Relaxed point defects in BaAlBO4 (Cm)

Each is one defect in a periodic cell, named by the atoms that it adds and removes. Nearby atoms may have rearranged, and its site needn't be the most stable one. Unless it was free, the lattice is the bulk crystal's, which may come from another functional.

Fe in place of one Al atom (Al7B8Ba8FeO32, charge -1, atomic moments summing to 3.8 μB), relaxed in r2SCAN:
56
Lattice="-5.7348 0 8.2793 -8.806 -5.2038 0.0031 8.806 -5.2038 -0.0031" pbc="T T T"
Ba -4.493 -7.74 0.008
Ba 0.032 -5.233 0.009
Ba 0.051 -0.045 0.032
O -4.533 -5.158 0.719
O -0.201 -7.735 0.931
B -3.09 -5.078 0.863
B 1.285 -7.878 0.97
O 4.26 -5.176 0.993
B 5.739 -5.129 0.978
O -0.268 -2.779 0.965
B 1.211 -2.641 1.034
O -2.533 -6.296 1.516
O 1.899 -6.641 1.555
O -2.612 -9.109 1.688
O -2.729 -3.899 1.71
O 1.832 -3.844 1.685
O -2.5 -1.103 1.675
O -7.286 -6.657 1.779
O -7.184 -3.826 1.753
Al -1.607 -7.708 1.952
Al 2.831 -5.239 1.992
Al -1.63 -2.576 2.017
Fe -5.898 -5.277 2.082
O -1.158 -7.572 3.635
O 3.298 -5.385 3.66
O -1.149 -2.584 3.693
O -5.304 -5.723 3.832
Ba -2.799 -5.137 4.112
Ba -7.276 -2.637 4.09
Ba -2.853 -10.362 4.162
Ba -7.27 -7.785 4.168
B -1.473 -7.713 5.074
B 2.92 -5.307 5.085
B -1.445 -2.538 5.138
O -2.941 -7.755 5.24
B -5.775 -5.383 5.163
O 1.458 -5.161 5.179
O -7.238 -5.125 5.154
O -2.903 -2.459 5.314
O -9.669 -3.747 5.606
O -5.195 -9.369 5.71
O -5.069 -4.189 5.722
O -9.608 -6.56 5.77
O -0.931 -6.554 5.812
O -0.925 -3.752 5.796
O -5.477 -1.35 5.782
O -5.509 -6.565 6.025
Al -8.701 -5.112 6.108
Al -4.401 -7.898 6.184
Al 0.036 -5.152 6.173
Al -4.393 -2.65 6.186
O -8.26 -4.914 7.78
O -3.969 -8.027 7.857
O 0.453 -5.117 7.857
O -4.043 -2.583 7.893
Ba -1.375 -7.768 8.248

Fe in place of one Al atom (Al7B8Ba8FeO32, charge +1, atomic moments summing to 3.8 μB), loosely relaxed in r2SCAN:
56
Lattice="-5.7348 0 8.2793 -8.806 -5.2038 0.0031 8.806 -5.2038 -0.0031" pbc="T T T"
O -4.598 -5.205 0.868
B 1.307 -2.658 0.947
O -0.16 -7.771 0.987
B 1.308 -7.758 0.955
B -3.017 -5.202 0.976
O 4.268 -5.205 1.026
B 5.749 -5.203 0.986
O -0.162 -2.642 0.984
O -2.581 -6.399 1.645
O 1.85 -3.817 1.649
O -2.533 -9.204 1.667
O -7.023 -6.631 1.67
O 1.851 -6.596 1.654
O -2.587 -4.007 1.655
O -7.022 -3.782 1.683
O -2.529 -1.202 1.663
Al -1.577 -7.793 2.009
Fe -5.957 -5.209 1.986
Al 2.837 -5.206 2.015
Al -1.577 -2.615 2.009
O -1.102 -7.742 3.673
O -5.45 -5.23 3.71
O 3.292 -5.202 3.688
O -1.096 -2.657 3.673
Ba -7.263 -7.825 4.183
Ba -11.678 -5.202 4.17
Ba -2.821 -5.204 4.194
Ba -7.269 -2.585 4.188
B -1.481 -7.796 5.094
B 2.92 -5.206 5.11
B -1.48 -2.609 5.093
O -2.95 -7.807 5.189
O -7.323 -5.201 5.21
B -5.867 -5.21 5.182
O 1.448 -5.201 5.193
O -2.948 -2.592 5.182
O -9.723 -6.616 5.745
O -9.727 -3.794 5.736
O -5.343 -9.214 5.787
O -0.942 -6.605 5.789
O -5.341 -6.409 5.816
O -5.325 -4.012 5.799
O -0.948 -3.806 5.784
O -5.353 -1.206 5.779
Al -8.805 -5.203 6.123
Al -4.384 -7.819 6.162
Al 0.013 -5.203 6.161
Al -4.384 -2.595 6.155
O -8.436 -5.193 7.837
O 0.422 -5.2 7.849
O -3.967 -2.602 7.846
O -3.965 -7.817 7.853
Ba -1.326 -7.75 8.225
Ba 3.045 -5.207 8.245
Ba -1.33 -2.661 8.224
Ba -5.729 -5.207 8.268

Fe in place of one Al atom (Al7B8Ba8FeO32, charge +3, atomic moments summing to 1.9 μB), loosely relaxed in r2SCAN:
56
Lattice="-5.7348 0 8.2793 -8.806 -5.2038 0.0031 8.806 -5.2038 -0.0031" pbc="T T T"
Ba 0.177 -5.192 0.048
O -5.259 -5.241 0.479
B -2.652 -5.211 0.948
B 1.265 -2.699 0.928
O -0.141 -7.719 1.01
B 1.29 -7.669 0.958
B 5.73 -5.228 0.978
O -0.177 -2.729 0.993
O 4.268 -5.214 1.076
O -2.498 -9.211 1.577
O -2.551 -6.393 1.639
O -2.598 -4.026 1.64
O 1.873 -6.604 1.728
O -7.305 -6.502 1.721
O 1.918 -3.737 1.686
O -2.51 -1.209 1.662
Fe -6.179 -5.234 1.816
O -7.14 -3.849 1.809
Al -1.572 -7.828 2.016
Al -1.584 -2.613 2.035
Al 2.871 -5.179 2.083
O -5.321 -5.4 3.178
O -1.133 -7.846 3.67
O 3.314 -5.146 3.744
O -1.1 -2.715 3.681
Ba -2.83 -10.383 4.131
Ba -7.267 -7.83 4.228
Ba -2.818 -5.197 4.241
Ba 1.487 -7.72 4.256
B -1.467 -7.83 5.095
B 2.916 -5.169 5.147
B -1.458 -2.616 5.102
O 1.442 -5.155 5.215
O -2.913 -2.489 5.226
O -2.923 -7.834 5.253
O -7.231 -5.167 5.275
B -5.879 -5.181 5.487
O -9.58 -6.663 5.722
O -0.904 -6.627 5.717
O -5.202 -4.004 5.691
O -5.236 -6.364 5.775
O -9.673 -3.807 5.763
O -1.012 -3.833 5.805
O -5.392 -1.188 5.82
O -5.375 -9.181 5.861
Al -8.77 -5.214 6.146
Al -0.017 -5.206 6.141
Al -4.352 -7.844 6.203
Al -4.352 -2.518 6.164
O 0.338 -5.287 7.829
O -3.948 -7.767 7.911
O -8.351 -5.211 7.855
O -3.988 -2.602 7.873
Ba -1.255 -7.743 8.199
Ba 2.896 -5.185 8.221
Ba -1.294 -2.696 8.209

Fe in place of one Al atom (Al7B8Ba8FeO32, charge -3, atomic moments summing to 3.6 μB), loosely relaxed in r2SCAN:
56
Lattice="-5.7348 0 8.2793 -8.806 -5.2038 0.0031 8.806 -5.2038 -0.0031" pbc="T T T"
Ba -4.288 -7.784 0.022
Ba -4.508 -2.745 0.078
O -0.326 -2.746 0.831
B 1.425 -7.808 0.938
O -4.456 -5.321 0.882
B -3.043 -5.189 0.91
B 5.736 -5.256 0.996
O 4.264 -5.127 1.02
B 1.145 -2.589 1.012
O -0.029 -7.888 1.162
O -6.717 -3.734 1.445
O -2.35 -6.381 1.538
O 1.92 -6.556 1.584
O 1.699 -3.826 1.626
O -2.454 -9.27 1.673
O -2.637 -4.019 1.72
O -2.652 -1.248 1.757
O -7.486 -6.618 1.853
Al -1.522 -7.835 2.002
Al 2.806 -5.119 1.967
Al -1.619 -2.642 1.995
Fe -5.905 -5.637 2.192
O 3.241 -5.269 3.643
O -1.078 -7.77 3.686
O -1.159 -2.687 3.677
O -5.361 -4.626 3.819
Ba -7.17 -2.659 3.962
Ba -2.885 -5.274 4.078
Ba -2.906 -0.016 4.193
Ba -7.276 -7.783 4.272
B -1.454 -7.827 5.113
O -7.318 -5.18 5.114
B 2.917 -5.216 5.077
B -5.818 -5.019 5.125
B -1.519 -2.657 5.113
O -2.927 -7.834 5.174
O 1.458 -5.229 5.221
O -2.991 -2.642 5.251
O -5.193 -6.276 5.6
O -5.271 -9.204 5.666
O -9.775 -6.609 5.719
O -9.767 -3.867 5.726
O -0.929 -6.656 5.824
O -1.002 -3.876 5.774
O -5.292 -1.165 5.759
Al -4.415 -7.746 6.058
Al -8.746 -5.233 6.122
O -5.468 -3.934 6.077
Al 0.017 -5.236 6.199
Al -4.412 -2.573 6.268
O -4.072 -7.657 7.743
O -8.327 -4.986 7.791
O 0.433 -5.362 7.886
O -3.966 -2.376 7.944
Ba -5.684 -10.325 8.261
Ba -5.799 -5.388 8.26

Fe in place of one Al atom (Al7B8Ba8FeO32, charge -2, atomic moments summing to 3.3 μB), loosely relaxed in r2SCAN:
56
Lattice="-5.7348 0 8.2793 -8.806 -5.2038 0.0031 8.806 -5.2038 -0.0031" pbc="T T T"
Ba -0.009 -5.15 0.02
Ba -4.404 -2.626 0.046
Ba 0.104 -0.071 0.02
Ba -4.572 -7.647 0.128
O -0.279 -7.715 0.837
O -4.462 -5.125 0.842
B -3.034 -5.109 0.882
B 1.349 -2.654 0.931
B 1.188 -7.859 0.983
O 4.26 -5.247 1.017
B 5.74 -5.146 0.992
O -0.138 -2.596 1.031
O -6.844 -6.712 1.486
O 1.777 -6.634 1.59
O -2.52 -6.32 1.563
O -2.48 -3.94 1.641
O 1.837 -3.896 1.633
O -2.657 -9.113 1.707
O -2.46 -1.101 1.705
O -7.404 -3.823 1.805
Al -1.609 -7.736 1.956
Al 2.811 -5.293 1.983
Al -1.541 -2.543 2.041
Fe -5.877 -4.841 2.245
O -1.168 -7.635 3.641
O 3.249 -5.299 3.664
O -1.053 -2.55 3.719
O -5.325 -5.789 3.846
Ba -7.155 -7.769 3.981
Ba -2.856 -5.142 4.059
Ba -7.282 -2.641 4.149
Ba -2.892 -10.35 4.181
B -1.471 -7.716 5.094
B -5.829 -5.417 5.149
B 2.914 -5.262 5.102
O -7.324 -5.249 5.109
B -1.478 -2.55 5.143
O 1.468 -5.094 5.243
O -2.958 -2.54 5.155
O -2.941 -7.73 5.268
O -9.69 -3.758 5.649
O -5.158 -9.35 5.729
O -5.244 -4.169 5.677
O -0.908 -6.553 5.796
O -9.797 -6.537 5.83
O -0.978 -3.743 5.836
O -5.449 -1.32 5.762
O -5.503 -6.548 6.063
Al -8.756 -5.167 6.101
Al -4.422 -2.697 6.076
Al -4.39 -7.87 6.228
Al 0.013 -5.129 6.197
O -8.272 -5.029 7.759
O -4.06 -2.814 7.76
O -3.962 -8.045 7.906
O 0.46 -5.136 7.88

Fe in place of one Al atom (Al7B8Ba8FeO32, atomic moments summing to 4.8 μB), loosely relaxed in r2SCAN:
56
Lattice="-5.7348 0 8.2793 -8.806 -5.2038 0.0031 8.806 -5.2038 -0.0031" pbc="T T T"
Ba 0.004 -0.032 0.01
O -4.535 -5.213 0.836
B -3.053 -5.122 0.9
O -0.175 -7.804 0.981
B 1.301 -7.839 0.983
O 4.268 -5.219 1.019
B 5.747 -5.144 0.985
O -0.195 -2.716 0.976
B 1.282 -2.688 0.97
O -2.495 -6.319 1.543
O 1.858 -6.624 1.596
O -2.465 -1.123 1.636
O -2.614 -9.129 1.709
O -7.083 -6.672 1.659
O -2.669 -3.927 1.687
O 1.845 -3.852 1.687
O -7.063 -3.794 1.784
Al -1.594 -7.741 1.984
Fe -5.95 -5.251 2.027
Al 2.835 -5.248 2.01
Al -1.594 -2.585 2.002
O -1.152 -7.624 3.662
O 3.291 -5.365 3.684
O -1.118 -2.586 3.676
O -5.388 -5.514 3.767
Ba -2.801 -5.156 4.13
Ba -2.861 -10.357 4.161
Ba -7.267 -7.796 4.163
Ba 1.496 -7.786 4.17
B -1.487 -7.732 5.094
B 2.92 -5.271 5.108
B -1.472 -2.554 5.107
O -2.952 -7.724 5.24
B -5.844 -5.306 5.156
O -7.305 -5.136 5.157
O 1.456 -5.14 5.198
O -2.938 -2.494 5.224
O -5.222 -9.318 5.728
O -5.186 -4.124 5.726
O -9.732 -3.772 5.662
O -9.67 -6.582 5.77
O -0.903 -6.582 5.818
O -0.966 -3.774 5.77
O -5.461 -1.3 5.825
O -5.481 -6.516 5.931
Al -8.759 -5.143 6.117
Al -4.401 -7.859 6.189
Al 0.018 -5.151 6.169
Al -4.397 -2.641 6.157
O -8.322 -4.99 7.792
O -3.997 -2.685 7.85
O -3.973 -7.976 7.872
O 0.432 -5.075 7.854
Ba -1.345 -7.782 8.235
Ba -1.354 -2.6 8.25
Ba -5.741 -5.247 8.276

Fe in place of one Al atom (Al7B8Ba8FeO32, charge +2, atomic moments summing to 2.8 μB), loosely relaxed in r2SCAN:
56
Lattice="-5.7348 0 8.2793 -8.806 -5.2038 0.0031 8.806 -5.2038 -0.0031" pbc="T T T"
Ba 0.225 -5.24 0.069
O -5.176 -5.24 0.451
B -2.652 -5.186 0.932
B 1.251 -2.675 0.941
O -0.128 -7.751 1.035
B 1.337 -7.724 1.032
B 5.731 -5.223 0.984
O -0.207 -2.776 0.975
O 4.268 -5.221 1.074
O -2.519 -9.199 1.597
O -2.52 -6.379 1.598
O -7.318 -6.554 1.662
O -2.632 -4.014 1.657
O 1.92 -3.746 1.679
O -2.506 -1.202 1.676
O 1.845 -6.551 1.761
Fe -6.109 -5.287 1.82
O -6.985 -3.737 1.777
Al -1.566 -7.82 2.005
Al -1.582 -2.617 2.036
Al 2.872 -5.167 2.089
O -5.304 -5.83 3.172
O -1.17 -7.804 3.675
O -1.095 -2.721 3.687
O 3.32 -5.104 3.755
Ba -2.836 -10.372 4.137
Ba -7.244 -7.796 4.165
Ba 1.461 -7.697 4.233
Ba -2.882 -5.213 4.205
B -1.479 -7.809 5.108
B -1.459 -2.615 5.108
O -7.243 -5.155 5.243
O 1.433 -5.131 5.21
B 2.907 -5.149 5.157
O -2.919 -2.473 5.213
O -2.935 -7.824 5.277
B -5.889 -5.177 5.463
O -5.203 -3.994 5.589
O -9.582 -6.657 5.734
O -0.913 -6.613 5.736
O -9.675 -3.802 5.746
O -5.263 -6.349 5.824
O -1.042 -3.832 5.824
O -5.401 -1.18 5.813
O -5.376 -9.169 5.88
Al -8.766 -5.205 6.144
Al -4.367 -2.524 6.145
Al -4.361 -7.823 6.236
Al -0.019 -5.19 6.153
O 0.355 -5.271 7.84
O -8.308 -5.147 7.839
O -4.025 -2.654 7.846
O -3.949 -7.713 7.925
Ba -1.316 -7.767 8.222
Ba -1.358 -2.661 8.248
Ba 2.932 -5.172 8.261
